Relaxed structures: Cmcm YGe(001) on Pnma TiSi(001)

6 cells of YGe(001) on 6 of TiSi(001), with [010] along [010]; the film is strained by +1.8% and +1.3% in the plane and −0.8% along its normal. The learned potential PET-MAD placed the film on the substrate, for up to three pairs of terminations. DFT then relaxed up to 6 Å on each side of the interface, with the rest of the substrate held and the rest of the film rigid, and the same atoms of each slab alone.

The interface (36 Ge, 60 Si, 60 Ti and 36 Y atoms), relaxed in r2SCAN+rVV10:
192
Lattice="10.8808 0 0 0 12.9997 0 0 0 38.4" pbc="T T F"
Si 2.719 0.216 7.679
Si 6.346 0.216 7.679
Si 9.973 0.216 7.679
Si 2.719 6.716 7.679
Si 6.346 6.716 7.679
Si 9.973 6.716 7.679
Ti 0.904 1.908 7.777
Ti 4.531 1.908 7.777
Ti 8.158 1.908 7.777
Ti 0.904 8.408 7.777
Ti 4.531 8.408 7.777
Ti 8.158 8.408 7.777
Si 2.718 3.554 8.604
Si 6.345 3.554 8.604
Si 9.972 3.554 8.604
Si 2.718 10.054 8.604
Si 6.345 10.054 8.604
Si 9.972 10.054 8.604
Ti 0.905 5.382 8.839
Ti 4.532 5.382 8.839
Ti 8.159 5.382 8.839
Ti 0.905 11.882 8.839
Ti 4.532 11.882 8.839
Ti 8.159 11.882 8.839
Ti 2.719 1.163 10.127
Ti 6.346 1.163 10.127
Ti 9.973 1.163 10.127
Ti 2.719 7.663 10.127
Ti 6.346 7.663 10.127
Ti 9.973 7.663 10.127
Si 0.906 2.981 10.162
Si 4.533 2.981 10.162
Si 8.159 2.981 10.162
Si 0.906 9.481 10.162
Si 4.533 9.481 10.162
Si 8.159 9.481 10.162
Si 0.906 6.213 11.238
Si 4.533 6.213 11.238
Si 8.16 6.213 11.238
Si 0.906 12.713 11.238
Si 4.533 12.713 11.238
Si 8.16 12.713 11.238
Ti 2.72 4.403 11.287
Ti 6.347 4.403 11.287
Ti 9.974 4.403 11.287
Ti 2.72 10.903 11.287
Ti 6.347 10.903 11.287
Ti 9.974 10.903 11.287
Ti 0.907 2.107 12.575
Ti 4.534 2.107 12.575
Ti 8.161 2.107 12.575
Ti 0.907 8.607 12.575
Ti 4.534 8.607 12.575
Ti 8.161 8.607 12.575
Si 2.72 0.286 12.658
Si 6.347 0.286 12.658
Si 9.974 0.286 12.658
Si 2.72 6.786 12.658
Si 6.347 6.786 12.658
Si 9.974 6.786 12.658
Si 2.72 3.536 13.708
Si 6.347 3.536 13.708
Si 9.974 3.536 13.708
Si 2.72 10.036 13.708
Si 6.347 10.036 13.708
Si 9.974 10.036 13.708
Ti 8.166 5.346 13.778
Ti 0.906 5.356 13.814
Ti 4.527 5.35 13.784
Ti 0.908 11.863 13.807
Ti 4.526 11.851 13.771
Ti 8.165 11.855 13.771
Ti 2.715 1.142 15.098
Ti 6.333 1.138 15.056
Ti 9.982 1.144 15.103
Ti 2.71 7.639 15.095
Ti 9.97 7.637 15.087
Ti 6.359 7.66 15.069
Si 4.528 9.475 15.087
Si 8.165 9.477 15.102
Si 0.907 2.96 15.182
Si 4.529 2.958 15.168
Si 8.158 2.954 15.158
Si 0.903 9.446 15.198
Ti 2.714 4.442 16.24
Si 4.562 6.232 16.185
Si 8.144 6.199 16.179
Ti 9.972 10.96 16.183
Si 4.497 12.701 16.189
Si 8.164 12.727 16.186
Ti 6.346 4.347 16.347
Ti 9.973 4.366 16.321
Si 0.873 6.23 16.301
Ti 2.719 10.887 16.265
Ti 6.338 10.867 16.284
Si 0.927 12.736 16.26
Ti 4.425 8.632 17.39
Ti 8.247 8.568 17.412
Si 6.348 0.269 17.55
Ti 0.87 2.127 17.637
Ti 4.495 2.089 17.6
Ti 8.154 2.121 17.57
Si 2.742 6.788 17.748
Ti 0.892 8.584 17.737
Si 2.748 0.195 17.83
Si 9.93 0.258 17.752
Si 9.905 6.726 17.817
Si 6.316 6.945 17.818
Ti 7.985 5.173 18.53
Si 9.909 10.048 18.472
Ti 4.772 11.553 18.55
Si 2.692 3.566 18.581
Ti 4.592 5.242 18.571
Si 6.382 9.56 18.663
Ti 0.84 11.711 18.725
Ti 7.997 11.724 18.687
Si 9.925 3.562 18.829
Si 2.77 10.022 18.792
Si 6.283 3.347 18.895
Ti 0.937 5.396 18.875
Ge 6.358 1.037 20.004
Y 3.909 7.864 20.514
Y 9.503 1.168 20.576
Ge 0.925 3.302 20.627
Ge 0.862 7.596 20.634
Ge 6.193 5.64 20.707
Ge 6.171 10.317 20.866
Y 4.016 3.244 20.964
Y 9.415 5.604 21.038
Y 3.573 12.192 21.048
Y 9.217 9.932 21.072
Ge 0.693 12.104 21.165
Y 1.51 5.573 22.725
Ge 4.568 5.59 22.724
Y 6.861 12.293 22.706
Ge 9.915 3.343 22.78
Y 6.923 3.39 22.779
Y 6.857 7.782 22.781
Ge 9.967 7.766 22.803
Y 1.456 9.813 22.762
Ge 4.383 9.91 22.807
Ge 4.453 1.243 22.93
Y 1.439 1.33 22.892
Ge 9.836 12.142 22.907
Ge 6.337 9.973 24.746
Ge 6.345 1.292 24.819
Y 9.309 1.29 24.821
Y 3.908 3.441 24.807
Ge 0.912 3.457 24.801
Ge 6.367 5.587 24.767
Y 9.36 5.575 24.775
Ge 0.956 7.731 24.819
Y 3.922 7.752 24.78
Y 9.326 9.922 24.811
Ge 0.826 12.085 24.814
Y 3.876 12.079 24.819
Ge 4.474 1.265 26.748
Ge 9.915 3.432 26.748
Ge 4.474 5.598 26.748
Ge 9.915 7.765 26.748
Ge 4.474 9.932 26.748
Ge 9.915 12.098 26.748
Y 1.46 1.265 26.753
Y 6.9 3.432 26.753
Y 1.46 5.598 26.753
Y 6.9 7.765 26.753
Y 1.46 9.932 26.753
Y 6.9 12.098 26.753
Ge 6.339 1.268 28.741
Ge 0.898 3.435 28.741
Ge 6.339 5.601 28.741
Ge 0.898 7.768 28.741
Ge 6.339 9.935 28.741
Ge 0.898 12.101 28.741
Y 9.358 1.264 28.779
Y 3.918 3.43 28.779
Y 9.358 5.597 28.779
Y 3.918 7.763 28.779
Y 9.358 9.93 28.779
Y 3.918 12.097 28.779
Y 1.399 1.266 30.687
Y 6.839 3.433 30.687
Y 1.399 5.6 30.687
Y 6.839 7.766 30.687
Y 1.399 9.933 30.687
Y 6.839 12.099 30.687
Ge 4.749 1.264 30.759
Ge 10.189 3.431 30.759
Ge 4.749 5.598 30.759
Ge 10.189 7.764 30.759
Ge 4.749 9.931 30.759
Ge 10.189 12.097 30.759

The strained slab of Cmcm YGe(001) alone (36 Ge and 36 Y atoms), relaxed in r2SCAN+rVV10:
72
Lattice="10.8808 0 0 0 12.9997 0 0 0 23.04" pbc="T T F"
Ge 6.028 1.244 6.501
Ge 0.589 3.41 6.502
Ge 6.029 5.577 6.501
Ge 0.588 7.744 6.502
Ge 6.028 9.91 6.501
Ge 0.589 12.077 6.502
Y 9.373 1.244 6.623
Y 3.932 3.41 6.623
Y 9.372 5.577 6.623
Y 3.932 7.744 6.623
Y 9.373 9.91 6.623
Y 3.931 12.077 6.623
Y 1.436 1.244 8.507
Ge 4.495 1.244 8.542
Y 6.876 3.41 8.506
Ge 9.936 3.41 8.542
Y 1.436 5.577 8.507
Ge 4.495 5.577 8.542
Y 6.877 7.744 8.506
Ge 9.935 7.744 8.542
Y 1.436 9.91 8.507
Ge 4.495 9.91 8.542
Y 6.876 12.077 8.506
Ge 9.936 12.077 8.542
Ge 6.341 1.244 10.538
Y 9.323 1.244 10.532
Ge 0.901 3.41 10.538
Y 3.883 3.41 10.533
Ge 6.341 5.577 10.537
Y 9.323 5.577 10.532
Ge 0.901 7.744 10.538
Y 3.883 7.744 10.532
Ge 6.341 9.91 10.537
Y 9.323 9.91 10.532
Ge 0.901 12.077 10.538
Y 3.883 12.077 10.533
Y 1.439 1.244 12.489
Ge 4.454 1.244 12.484
Y 6.88 3.41 12.489
Ge 9.894 3.41 12.484
Y 1.439 5.577 12.489
Ge 4.454 5.577 12.484
Y 6.88 7.744 12.489
Ge 9.894 7.744 12.484
Y 1.439 9.91 12.489
Ge 4.454 9.91 12.484
Y 6.88 12.077 12.489
Ge 9.894 12.077 12.484
Ge 6.318 1.247 14.477
Y 9.338 1.242 14.515
Ge 0.878 3.413 14.477
Y 3.897 3.409 14.515
Ge 6.318 5.58 14.477
Y 9.338 5.575 14.515
Ge 0.878 7.747 14.477
Y 3.897 7.742 14.515
Ge 6.318 9.913 14.477
Y 9.338 9.909 14.515
Ge 0.878 12.08 14.477
Y 3.897 12.075 14.515
Y 1.378 1.245 16.423
Y 6.819 3.411 16.423
Y 1.378 5.578 16.423
Y 6.819 7.745 16.423
Y 1.378 9.911 16.423
Y 6.819 12.078 16.423
Ge 4.728 1.243 16.495
Ge 10.169 3.409 16.495
Ge 4.728 5.576 16.495
Ge 10.169 7.743 16.495
Ge 4.728 9.909 16.495
Ge 10.169 12.076 16.495
